Relaxed structures from a DFT study of S at the Σ5 (001) twist grain boundary in fcc Rh

They can include metastable forms and reference structures, such as a clean host or a free molecule. Learned potentials proposed many of the starting structures, and made any amorphous part.

A periodic cell (Rh150S), relaxed in r2SCAN with the first 20 atoms held:
151
Lattice="6.0093 6.0093 0 -6.0093 6.0093 0 -1.7949 2.9904 29.013" pbc="T T T"
Rh 1.199 3.612 0.053
Rh 1.199 9.621 0.053
Rh -1.803 6.61 1.849
Rh 4.206 6.611 1.849
Rh 0.623 1.818 2.097
Rh -0.586 4.186 2.097
Rh -4.228 5.393 2.096
Rh 1.781 5.392 2.096
Rh 0.623 7.827 2.097
Rh -3.02 9.035 2.098
Rh 2.989 9.035 2.098
Rh -0.586 10.195 2.097
Rh -1.814 4.178 28.816
Rh -4.18 5.386 28.814
Rh -3.021 7.82 28.818
Rh 2.988 7.82 28.818
Rh -5.389 9.029 28.817
Rh 0.62 9.029 28.817
Rh -1.814 10.187 28.816
Rh -4.18 11.394 28.814
Rh -1.202 2.385 3.903
Rh 1.205 3.606 3.943
Rh -2.399 4.817 3.905
Rh 3.616 4.816 3.907
Rh -0.015 6.011 3.904
Rh -3.589 7.207 3.903
Rh 2.419 7.2 3.905
Rh -1.202 8.396 3.906
Rh 1.206 9.607 3.946
Rh -0.008 12.016 3.904
Rh 0.606 1.787 5.806
Rh -0.602 4.202 5.808
Rh -4.197 5.407 5.81
Rh 1.811 5.409 5.814
Rh -1.802 6.604 5.813
Rh 4.215 6.598 5.809
Rh 0.605 7.789 5.817
Rh -2.991 9.011 5.813
Rh 3.021 9.001 5.806
Rh -0.597 10.205 5.813
Rh -1.184 2.389 7.695
Rh 1.195 3.596 7.704
Rh -2.403 4.784 7.702
Rh -0.003 5.988 7.711
Rh -3.604 7.209 7.695
Rh 2.425 7.201 7.702
Rh -1.189 8.401 7.709
Rh 1.217 9.595 7.709
Rh -2.388 10.809 7.709
Rh 0.017 12.013 7.7
Rh -0.603 4.181 9.627
Rh -4.186 5.39 9.591
Rh 1.803 5.391 9.586
Rh -1.804 6.59 9.582
Rh 4.233 6.623 9.616
Rh -5.401 7.799 9.63
Rh 0.622 7.798 9.579
Rh -3.01 8.986 9.578
Rh 3.047 8.997 9.617
Rh -0.577 10.206 9.582
Rh 1.196 3.591 11.449
Rh 2.402 7.188 11.435
Rh -1.183 8.382 11.425
Rh -2.386 10.828 11.403
Rh 0.069 12 11.443
Rh -2.41 4.802 11.466
Rh -0.003 5.96 11.47
Rh -3.614 7.211 11.507
Rh 1.271 9.592 11.474
Rh -1.202 2.386 11.692
Rh -1.781 6.659 13.295
Rh 0.539 7.781 13.269
Rh -2.942 8.956 13.367
Rh -0.388 10.081 13.355
Rh -4.166 5.449 13.565
Rh 1.553 5.414 13.562
S -2.295 11.176 13.618
Rh 0.501 2.99 13.823
Rh -1.818 4.151 13.838
Rh 3.042 7.878 13.797
Rh -0.562 12.707 13.804
Rh -1.21 8.407 15.462
Rh -0.028 4.847 15.64
Rh -4.784 7.228 15.631
Rh 2.36 9.625 15.618
Rh -1.22 2.43 15.696
Rh -2.441 6.017 15.66
Rh 1.177 7.223 15.672
Rh -3.655 9.625 15.716
Rh 0.038 10.839 15.721
Rh -2.425 12.009 15.697
Rh -1.824 4.227 17.543
Rh -4.209 5.424 17.541
Rh 1.781 5.428 17.543
Rh -0.62 6.632 17.501
Rh -2.997 7.82 17.511
Rh 0.59 9.02 17.51
Rh -1.804 10.203 17.515
Rh 2.976 7.841 17.555
Rh -5.415 9.027 17.553
Rh -0.606 12.637 17.551
Rh -1.214 2.42 19.423
Rh -0.024 4.825 19.421
Rh -2.417 6.033 19.425
Rh -4.813 7.232 19.425
Rh 1.18 7.218 19.431
Rh -1.21 8.422 19.432
Rh -3.603 9.633 19.425
Rh 2.387 9.627 19.44
Rh -0.005 10.817 19.426
Rh -2.401 12.03 19.42
Rh -1.814 4.215 21.319
Rh -4.214 5.419 21.317
Rh 1.797 5.416 21.316
Rh -0.607 6.617 21.325
Rh -3.011 7.822 21.32
Rh 2.996 7.814 21.316
Rh -5.417 9.029 21.313
Rh 0.592 9.022 21.322
Rh -1.809 10.228 21.318
Rh -0.603 12.631 21.319
Rh -0.001 4.811 23.211
Rh -2.41 6.008 23.212
Rh -4.812 7.224 23.208
Rh 1.198 7.218 23.212
Rh -7.221 8.417 23.209
Rh -1.212 8.419 23.211
Rh -3.61 9.622 23.208
Rh 2.399 9.617 23.209
Rh 0.005 10.824 23.211
Rh -2.404 12.017 23.211
Rh -1.796 4.209 25.101
Rh -4.21 5.418 25.103
Rh -0.603 6.612 25.1
Rh -3.005 7.805 25.101
Rh 3.005 7.805 25.1
Rh -5.418 9.014 25.103
Rh 0.592 9.014 25.102
Rh -1.795 10.218 25.103
Rh -4.209 11.426 25.103
Rh -0.602 12.621 25.099
Rh -0.003 4.819 27.007
Rh -2.388 6.01 27.008
Rh -4.819 7.204 27.008
Rh 1.19 7.205 27.008
Rh -7.206 8.396 27.009
Rh -1.196 8.396 27.009
Rh -3.605 9.61 26.97
Rh 2.406 9.612 26.97
Rh -0.003 10.829 27.01
Rh -2.39 12.02 27.006

A periodic cell (Rh150S), relaxed in r2SCAN with the first 20 atoms held:
151
Lattice="6.0093 6.0093 0 -6.0093 6.0093 0 -1.7949 2.9904 29.013" pbc="T T T"
Rh 1.199 3.612 0.053
Rh 1.199 9.621 0.053
Rh -1.803 6.61 1.849
Rh 4.206 6.611 1.849
Rh 0.623 1.818 2.097
Rh -0.586 4.186 2.097
Rh -4.228 5.393 2.096
Rh 1.781 5.392 2.096
Rh 0.623 7.827 2.097
Rh -3.02 9.035 2.098
Rh 2.989 9.035 2.098
Rh -0.586 10.195 2.097
Rh -1.814 4.178 28.816
Rh -4.18 5.386 28.814
Rh -3.021 7.82 28.818
Rh 2.988 7.82 28.818
Rh -5.389 9.029 28.817
Rh 0.62 9.029 28.817
Rh -1.814 10.187 28.816
Rh -4.18 11.394 28.814
Rh -1.201 2.393 3.904
Rh 1.208 3.61 3.943
Rh -2.4 4.824 3.904
Rh 3.618 4.824 3.907
Rh -0.014 6.017 3.904
Rh -3.588 7.212 3.905
Rh 2.421 7.205 3.904
Rh -1.202 8.403 3.908
Rh 1.205 9.612 3.943
Rh -0.007 12.024 3.905
Rh 0.611 1.801 5.808
Rh -0.602 4.213 5.806
Rh -4.197 5.421 5.813
Rh 1.815 5.422 5.811
Rh -1.802 6.614 5.815
Rh 4.219 6.617 5.808
Rh 0.606 7.802 5.812
Rh -2.986 9.023 5.813
Rh 3.018 9.018 5.806
Rh -0.594 10.221 5.817
Rh -1.181 2.413 7.694
Rh 1.201 3.621 7.703
Rh -2.401 4.799 7.701
Rh 0.007 6.004 7.694
Rh -3.598 7.238 7.709
Rh 2.428 7.224 7.703
Rh -1.184 8.418 7.709
Rh 1.218 9.611 7.714
Rh -2.39 10.831 7.705
Rh 0.017 12.032 7.701
Rh -0.59 4.213 9.63
Rh -4.189 5.408 9.587
Rh 1.822 5.427 9.59
Rh -1.775 6.602 9.574
Rh 4.224 6.648 9.61
Rh -5.424 7.837 9.622
Rh 0.621 7.809 9.587
Rh -2.994 9.038 9.582
Rh 3.033 9.012 9.629
Rh -0.589 10.236 9.578
Rh 1.223 3.673 11.443
Rh -2.388 4.799 11.45
Rh -3.615 7.225 11.402
Rh -1.174 8.43 11.424
Rh 0.023 12.014 11.436
Rh -0.002 5.999 11.509
Rh 2.409 7.2 11.462
Rh 1.252 9.61 11.472
Rh -2.379 10.884 11.472
Rh -1.187 2.401 11.693
Rh 0.55 7.831 13.294
Rh -0.57 10.15 13.266
Rh -1.747 6.669 13.371
Rh -2.871 9.223 13.353
Rh -4.214 5.154 13.566
Rh 1.758 5.443 13.561
S -3.966 7.316 13.618
Rh 0.511 3.038 13.804
Rh -1.791 4.099 13.825
Rh 3.059 7.788 13.837
Rh -0.669 12.651 13.798
Rh -1.202 8.397 15.461
Rh -0.019 4.824 15.631
Rh 2.361 9.576 15.639
Rh -2.417 11.962 15.614
Rh -1.231 2.377 15.695
Rh -2.414 5.952 15.719
Rh -4.801 7.179 15.696
Rh 1.193 7.163 15.655
Rh -3.633 9.644 15.719
Rh -0.018 10.78 15.674
Rh -4.229 5.375 17.543
Rh 1.784 5.397 17.54
Rh -0.61 6.607 17.512
Rh -2.995 7.802 17.515
Rh 2.982 7.78 17.54
Rh 0.578 8.982 17.501
Rh -1.814 10.194 17.51
Rh -1.817 4.188 17.552
Rh -5.428 8.998 17.552
Rh -0.633 12.579 17.553
Rh -1.22 2.379 19.422
Rh -0.025 4.792 19.424
Rh -2.423 6.002 19.425
Rh -4.821 7.202 19.42
Rh 1.177 7.186 19.427
Rh -1.212 8.394 19.432
Rh -3.608 9.601 19.427
Rh 2.384 9.58 19.419
Rh -0.012 10.784 19.429
Rh -2.419 11.992 19.441
Rh -1.819 4.187 21.312
Rh -4.216 5.391 21.314
Rh 1.79 5.39 21.318
Rh -0.614 6.593 21.324
Rh -3.019 7.794 21.318
Rh 2.994 7.788 21.319
Rh -5.423 9 21.314
Rh 0.592 8.997 21.32
Rh -1.812 10.196 21.322
Rh -0.605 12.6 21.32
Rh -0.005 4.792 23.208
Rh -2.413 5.988 23.21
Rh -4.815 7.204 23.21
Rh 1.194 7.199 23.212
Rh -7.223 8.398 23.209
Rh -1.216 8.398 23.211
Rh -3.615 9.602 23.209
Rh 2.398 9.597 23.208
Rh 0.004 10.802 23.212
Rh -2.407 11.997 23.212
Rh -1.799 4.194 25.102
Rh -4.211 5.405 25.104
Rh -0.605 6.597 25.1
Rh -3.006 7.792 25.102
Rh 3.003 7.792 25.1
Rh -5.42 8.999 25.101
Rh 0.589 8.999 25.103
Rh -1.798 10.205 25.102
Rh -4.213 11.414 25.101
Rh -0.604 12.607 25.099
Rh -0.003 4.811 27.007
Rh -2.388 6.003 27.008
Rh -4.82 7.197 27.008
Rh 1.189 7.198 27.008
Rh -7.206 8.388 27.009
Rh -1.198 8.389 27.009
Rh -3.606 9.604 26.969
Rh 2.405 9.605 26.97
Rh -0.005 10.822 27.009
Rh -2.391 12.014 27.006

A periodic cell (Rh150S), relaxed in r2SCAN with the first 20 atoms held:
151
Lattice="6.0093 6.0093 0 -6.0093 6.0093 0 -1.7949 2.9904 29.013" pbc="T T T"
Rh 1.199 3.612 0.053
Rh 1.199 9.621 0.053
Rh -1.803 6.61 1.849
Rh 4.206 6.611 1.849
Rh 0.623 1.818 2.097
Rh -0.586 4.186 2.097
Rh -4.228 5.393 2.096
Rh 1.781 5.392 2.096
Rh 0.623 7.827 2.097
Rh -3.02 9.035 2.098
Rh 2.989 9.035 2.098
Rh -0.586 10.195 2.097
Rh -1.814 4.178 28.816
Rh -4.18 5.386 28.814
Rh -3.021 7.82 28.818
Rh 2.988 7.82 28.818
Rh -5.389 9.029 28.817
Rh 0.62 9.029 28.817
Rh -1.814 10.187 28.816
Rh -4.18 11.394 28.814
Rh -1.203 2.388 3.904
Rh 1.205 3.602 3.944
Rh -2.396 4.819 3.906
Rh 3.613 4.818 3.907
Rh -0.008 6.01 3.907
Rh -3.588 7.204 3.906
Rh 2.422 7.203 3.905
Rh -1.201 8.397 3.904
Rh 1.207 9.611 3.944
Rh -0.009 12.019 3.906
Rh 0.604 1.789 5.81
Rh -0.601 4.205 5.812
Rh -4.195 5.41 5.812
Rh 1.813 5.41 5.813
Rh -1.792 6.606 5.812
Rh 4.214 6.601 5.812
Rh 0.611 7.799 5.815
Rh -2.992 9.005 5.809
Rh 3.023 9.005 5.811
Rh -0.6 10.208 5.811
Rh -1.185 2.394 7.704
Rh 1.207 3.595 7.706
Rh -2.394 4.798 7.702
Rh 0.015 5.998 7.706
Rh -3.594 7.206 7.699
Rh 2.423 7.207 7.708
Rh -1.182 8.402 7.703
Rh 1.217 9.607 7.704
Rh -2.398 10.802 7.701
Rh 0.009 12.005 7.699
Rh -0.588 4.207 9.604
Rh -4.194 5.398 9.593
Rh 1.823 5.393 9.601
Rh -1.8 6.604 9.593
Rh 4.227 6.586 9.598
Rh -5.397 7.788 9.594
Rh 0.626 7.803 9.599
Rh -2.988 8.996 9.582
Rh 3.026 9.014 9.599
Rh -0.575 10.2 9.598
Rh -1.179 2.379 11.478
Rh 1.234 3.574 11.468
Rh -2.411 4.805 11.507
Rh 0.021 6.003 11.47
Rh -3.594 7.196 11.511
Rh 2.42 7.2 11.468
Rh -1.183 8.409 11.481
Rh 1.213 9.619 11.512
Rh -2.377 10.794 11.479
Rh 0.025 11.998 11.521
Rh -0.605 4.182 13.326
Rh 1.833 5.388 13.325
Rh -1.776 6.646 13.302
Rh -5.39 7.784 13.349
Rh 3.018 8.963 13.304
Rh 4.249 6.58 13.383
Rh 0.621 7.834 13.392
Rh -2.99 8.968 13.403
Rh -0.59 10.177 13.363
Rh -4.206 5.4 13.558
Rh 0.091 6.043 15.218
Rh 2.393 7.107 15.2
Rh -4.736 9.65 15.226
Rh -2.456 10.799 15.184
S -1.448 4.314 15.403
Rh -1.193 2.153 15.46
Rh -1.156 8.449 15.455
Rh -2.538 6.223 15.665
Rh 2.346 9.673 15.653
Rh 0.052 10.836 15.728
Rh -4.839 7.146 15.755
Rh 1.787 5.406 17.331
Rh 0.603 8.999 17.513
Rh -0.651 12.612 17.55
Rh -1.793 4.217 17.619
Rh -4.236 5.424 17.596
Rh -0.622 6.676 17.577
Rh 2.989 7.8 17.575
Rh -3.027 7.878 17.551
Rh -5.429 9.009 17.588
Rh -1.807 10.202 17.555
Rh -1.218 2.399 19.437
Rh 0.012 4.831 19.403
Rh -2.412 6.031 19.442
Rh -4.82 7.227 19.445
Rh 1.188 7.214 19.395
Rh -1.22 8.429 19.433
Rh 2.376 9.604 19.443
Rh -3.622 9.651 19.408
Rh -0.021 10.811 19.436
Rh -2.428 12.014 19.398
Rh -1.81 4.225 21.311
Rh -4.218 5.412 21.311
Rh 1.789 5.416 21.326
Rh -0.6 6.624 21.326
Rh -3.024 7.822 21.314
Rh 2.994 7.8 21.318
Rh -5.426 9.03 21.319
Rh 0.592 9.011 21.326
Rh -1.825 10.219 21.32
Rh -0.616 12.612 21.314
Rh -0.006 4.81 23.215
Rh -2.414 6.01 23.209
Rh -4.822 7.219 23.205
Rh 1.195 7.219 23.217
Rh -7.224 8.415 23.208
Rh -1.217 8.415 23.213
Rh -3.616 9.618 23.214
Rh 2.403 9.617 23.205
Rh 0.001 10.812 23.21
Rh -2.409 12.015 23.215
Rh -1.799 4.209 25.102
Rh -4.212 5.416 25.101
Rh -0.607 6.612 25.103
Rh -3.011 7.803 25.1
Rh 3.007 7.804 25.103
Rh -5.423 9.01 25.104
Rh 0.593 9.012 25.106
Rh -1.798 10.214 25.103
Rh -4.213 11.426 25.103
Rh -0.604 12.615 25.101
Rh -0.004 4.819 27.009
Rh -2.391 6.01 27.006
Rh -4.821 7.203 27.008
Rh 1.189 7.203 27.008
Rh -7.207 8.396 27.011
Rh -1.198 8.395 27.009
Rh -3.606 9.609 26.97
Rh 2.405 9.61 26.971
Rh -0.003 10.827 27.007
Rh -2.39 12.018 27.007

A periodic cell (Rh150S), relaxed in r2SCAN with the first 20 atoms held:
151
Lattice="6.0093 6.0093 0 -6.0093 6.0093 0 -1.7949 2.9904 29.013" pbc="T T T"
Rh 1.199 3.612 0.053
Rh 1.199 9.621 0.053
Rh -1.803 6.61 1.849
Rh 4.206 6.611 1.849
Rh 0.623 1.818 2.097
Rh -0.586 4.186 2.097
Rh -4.228 5.393 2.096
Rh 1.781 5.392 2.096
Rh 0.623 7.827 2.097
Rh -3.02 9.035 2.098
Rh 2.989 9.035 2.098
Rh -0.586 10.195 2.097
Rh -1.814 4.178 28.816
Rh -4.18 5.386 28.814
Rh -3.021 7.82 28.818
Rh 2.988 7.82 28.818
Rh -5.389 9.029 28.817
Rh 0.62 9.029 28.817
Rh -1.814 10.187 28.816
Rh -4.18 11.394 28.814
Rh -1.208 2.384 3.904
Rh 1.2 3.606 3.942
Rh -2.404 4.816 3.905
Rh 3.61 4.816 3.907
Rh -0.02 6.011 3.904
Rh -3.595 7.206 3.904
Rh 2.413 7.2 3.906
Rh -1.208 8.396 3.905
Rh 1.2 9.608 3.946
Rh -0.014 12.016 3.905
Rh 0.593 1.787 5.806
Rh -0.613 4.202 5.808
Rh -4.209 5.406 5.811
Rh 1.8 5.41 5.814
Rh -1.813 6.602 5.81
Rh 4.203 6.599 5.811
Rh 0.593 7.789 5.815
Rh -3.003 9.01 5.812
Rh 3.009 9.001 5.808
Rh -0.609 10.206 5.814
Rh -1.202 2.395 7.698
Rh 1.182 3.598 7.703
Rh -2.421 4.785 7.704
Rh -0.022 5.987 7.709
Rh -3.62 7.205 7.689
Rh 2.409 7.201 7.706
Rh -1.207 8.397 7.707
Rh 1.199 9.593 7.709
Rh -2.405 10.807 7.709
Rh -0.001 12.013 7.703
Rh -0.619 4.186 9.631
Rh -4.204 5.394 9.591
Rh 1.784 5.39 9.587
Rh -1.821 6.589 9.584
Rh 4.208 6.623 9.611
Rh -5.417 7.805 9.622
Rh 0.596 7.8 9.579
Rh -3.03 8.985 9.576
Rh 3.018 9.008 9.622
Rh -0.605 10.198 9.578
Rh 2.36 7.202 11.411
Rh -1.218 8.386 11.433
Rh -2.42 10.827 11.432
Rh 0.042 11.996 11.408
Rh 1.181 3.592 11.456
Rh -2.436 4.801 11.473
Rh -0.025 5.972 11.49
Rh -3.646 7.199 11.511
Rh 1.229 9.599 11.499
Rh -1.204 2.407 11.669
Rh -1.816 6.667 13.293
Rh 0.506 7.828 13.307
Rh -2.962 8.949 13.33
Rh -0.557 10.128 13.326
S -2.287 11.664 13.511
Rh -4.16 5.365 13.563
Rh 1.56 5.403 13.562
Rh -1.773 4.158 13.836
Rh 3.074 7.87 13.76
Rh -0.379 12.756 13.773
Rh 0.546 3.038 13.863
Rh -1.195 8.429 15.439
Rh 2.404 9.614 15.62
Rh -1.173 2.434 15.704
Rh 0.006 4.861 15.658
Rh -2.403 6.017 15.667
Rh -4.731 7.235 15.657
Rh 1.204 7.226 15.679
Rh -3.601 9.639 15.691
Rh 0.077 10.837 15.687
Rh -2.379 12.008 15.726
Rh -1.796 4.227 17.544
Rh -4.178 5.428 17.541
Rh 1.812 5.427 17.544
Rh -0.592 6.638 17.505
Rh -2.956 7.832 17.516
Rh 0.618 9.027 17.502
Rh -1.767 10.203 17.51
Rh -0.566 12.63 17.547
Rh 3.007 7.841 17.552
Rh -5.377 9.03 17.552
Rh -1.184 2.417 19.421
Rh 0.006 4.825 19.419
Rh -2.387 6.035 19.427
Rh -4.783 7.232 19.424
Rh 1.205 7.221 19.43
Rh -1.181 8.429 19.436
Rh -3.575 9.634 19.429
Rh 2.415 9.623 19.434
Rh 0.025 10.818 19.43
Rh -2.372 12.03 19.421
Rh -1.792 4.215 21.316
Rh -4.19 5.42 21.318
Rh 1.819 5.418 21.316
Rh -0.585 6.618 21.326
Rh -2.988 7.824 21.322
Rh 3.02 7.815 21.314
Rh -5.394 9.03 21.311
Rh 0.616 9.023 21.322
Rh -1.785 10.231 21.321
Rh -0.58 12.632 21.32
Rh 0.016 4.812 23.211
Rh -2.393 6.009 23.211
Rh -4.794 7.226 23.209
Rh 1.216 7.219 23.212
Rh -7.203 8.419 23.209
Rh -1.194 8.42 23.212
Rh -3.593 9.624 23.209
Rh 2.418 9.617 23.209
Rh 0.023 10.825 23.212
Rh -2.387 12.019 23.21
Rh -1.784 4.209 25.102
Rh -4.198 5.419 25.104
Rh -0.591 6.612 25.101
Rh -2.992 7.806 25.101
Rh 3.017 7.806 25.1
Rh -5.407 9.014 25.102
Rh 0.604 9.014 25.102
Rh -1.783 10.219 25.103
Rh -4.197 11.427 25.103
Rh -0.59 12.622 25.099
Rh 0.003 4.818 27.007
Rh -2.382 6.011 27.008
Rh -4.813 7.204 27.007
Rh 1.197 7.205 27.008
Rh -7.2 8.396 27.008
Rh -1.19 8.396 27.009
Rh -3.599 9.611 26.97
Rh 2.412 9.613 26.97
Rh 0.002 10.829 27.009
Rh -2.383 12.02 27.007

A periodic cell (Rh150S), relaxed in r2SCAN with the first 20 atoms held:
151
Lattice="6.0093 6.0093 0 -6.0093 6.0093 0 -1.7949 2.9904 29.013" pbc="T T T"
Rh 1.199 3.612 0.053
Rh 1.199 9.621 0.053
Rh -1.803 6.61 1.849
Rh 4.206 6.611 1.849
Rh 0.623 1.818 2.097
Rh -0.586 4.186 2.097
Rh -4.228 5.393 2.096
Rh 1.781 5.392 2.096
Rh 0.623 7.827 2.097
Rh -3.02 9.035 2.098
Rh 2.989 9.035 2.098
Rh -0.586 10.195 2.097
Rh -1.814 4.178 28.816
Rh -4.18 5.386 28.814
Rh -3.021 7.82 28.818
Rh 2.988 7.82 28.818
Rh -5.389 9.029 28.817
Rh 0.62 9.029 28.817
Rh -1.814 10.187 28.816
Rh -4.18 11.394 28.814
Rh -1.202 2.394 3.905
Rh 1.205 3.608 3.944
Rh -2.395 4.825 3.906
Rh 3.613 4.824 3.907
Rh -0.008 6.016 3.907
Rh -3.588 7.21 3.906
Rh 2.422 7.209 3.906
Rh -1.201 8.403 3.905
Rh 1.207 9.617 3.944
Rh -0.008 12.025 3.906
Rh 0.604 1.801 5.811
Rh -0.6 4.217 5.812
Rh -4.195 5.422 5.811
Rh 1.813 5.423 5.813
Rh -1.791 6.619 5.812
Rh 4.215 6.612 5.812
Rh 0.612 7.811 5.814
Rh -2.992 9.019 5.81
Rh 3.024 9.017 5.811
Rh -0.6 10.22 5.811
Rh -1.184 2.412 7.705
Rh 1.207 3.613 7.708
Rh -2.392 4.817 7.699
Rh 0.016 6.017 7.706
Rh -3.594 7.225 7.698
Rh 2.423 7.225 7.71
Rh -1.182 8.421 7.702
Rh 1.218 9.625 7.702
Rh -2.399 10.819 7.704
Rh 0.01 12.022 7.699
Rh -0.589 4.23 9.604
Rh -4.188 5.422 9.589
Rh 1.819 5.418 9.604
Rh -1.799 6.629 9.59
Rh 4.227 6.61 9.6
Rh -5.394 7.807 9.595
Rh 0.625 7.828 9.599
Rh -2.991 9.018 9.588
Rh 3.027 9.037 9.595
Rh -0.574 10.225 9.596
Rh -1.181 2.405 11.477
Rh 1.234 3.601 11.471
Rh -2.411 4.836 11.512
Rh 0.014 6.037 11.473
Rh -3.588 7.22 11.519
Rh 2.422 7.233 11.469
Rh -1.179 8.435 11.481
Rh 1.224 9.656 11.507
Rh -2.377 10.817 11.477
Rh 0.031 12.021 11.517
Rh -0.606 4.223 13.295
Rh 1.837 5.429 13.316
Rh -1.779 6.68 13.336
Rh -5.388 7.806 13.342
Rh 3.032 9.012 13.328
Rh 4.261 6.609 13.364
Rh 0.627 7.883 13.366
Rh -3.002 9.006 13.401
Rh -0.591 10.21 13.356
Rh -4.185 5.41 13.581
Rh 0.14 6.221 15.248
Rh 2.441 7.148 15.161
Rh -2.448 10.84 15.187
Rh -4.744 9.675 15.265
Rh -1.204 2.153 15.459
S -0.952 4.314 15.511
Rh -1.242 8.449 15.457
Rh -2.489 6.043 15.696
Rh -4.791 7.106 15.716
Rh 2.34 9.648 15.691
Rh 0.059 10.795 15.73
Rh 1.808 5.398 17.354
Rh -3.019 7.831 17.523
Rh 0.591 8.962 17.51
Rh -1.808 10.171 17.549
Rh -0.638 12.584 17.531
Rh -1.793 4.177 17.588
Rh -4.232 5.384 17.588
Rh -0.625 6.643 17.611
Rh 2.991 7.779 17.569
Rh -5.415 8.96 17.612
Rh -1.219 2.374 19.437
Rh 0.012 4.8 19.408
Rh -2.419 5.997 19.445
Rh -4.817 7.195 19.445
Rh 1.195 7.191 19.404
Rh -1.216 8.404 19.434
Rh -3.61 9.615 19.403
Rh 2.376 9.579 19.445
Rh -0.021 10.788 19.434
Rh -2.422 11.991 19.394
Rh -1.811 4.201 21.31
Rh -4.221 5.388 21.313
Rh 1.796 5.393 21.322
Rh -0.599 6.599 21.323
Rh -3.025 7.798 21.314
Rh 2.997 7.781 21.32
Rh -5.425 9.008 21.315
Rh 0.59 8.99 21.331
Rh -1.823 10.195 21.318
Rh -0.616 12.588 21.316
Rh -0.004 4.793 23.212
Rh -2.413 5.992 23.209
Rh -4.821 7.201 23.207
Rh 1.195 7.2 23.216
Rh -7.223 8.399 23.208
Rh -1.216 8.397 23.212
Rh -3.615 9.6 23.212
Rh 2.403 9.598 23.208
Rh 0 10.796 23.213
Rh -2.408 11.999 23.214
Rh -1.798 4.197 25.103
Rh -4.211 5.404 25.101
Rh -0.607 6.6 25.102
Rh -3.01 7.792 25.1
Rh 3.008 7.792 25.103
Rh -5.422 8.999 25.103
Rh 0.593 8.999 25.106
Rh -1.799 10.202 25.104
Rh -4.213 11.414 25.102
Rh -0.603 12.604 25.101
Rh -0.004 4.812 27.009
Rh -2.391 6.004 27.006
Rh -4.821 7.197 27.009
Rh 1.189 7.197 27.007
Rh -7.207 8.389 27.011
Rh -1.198 8.389 27.01
Rh -3.606 9.604 26.97
Rh 2.405 9.604 26.97
Rh -0.003 10.821 27.007
Rh -2.39 12.013 27.007
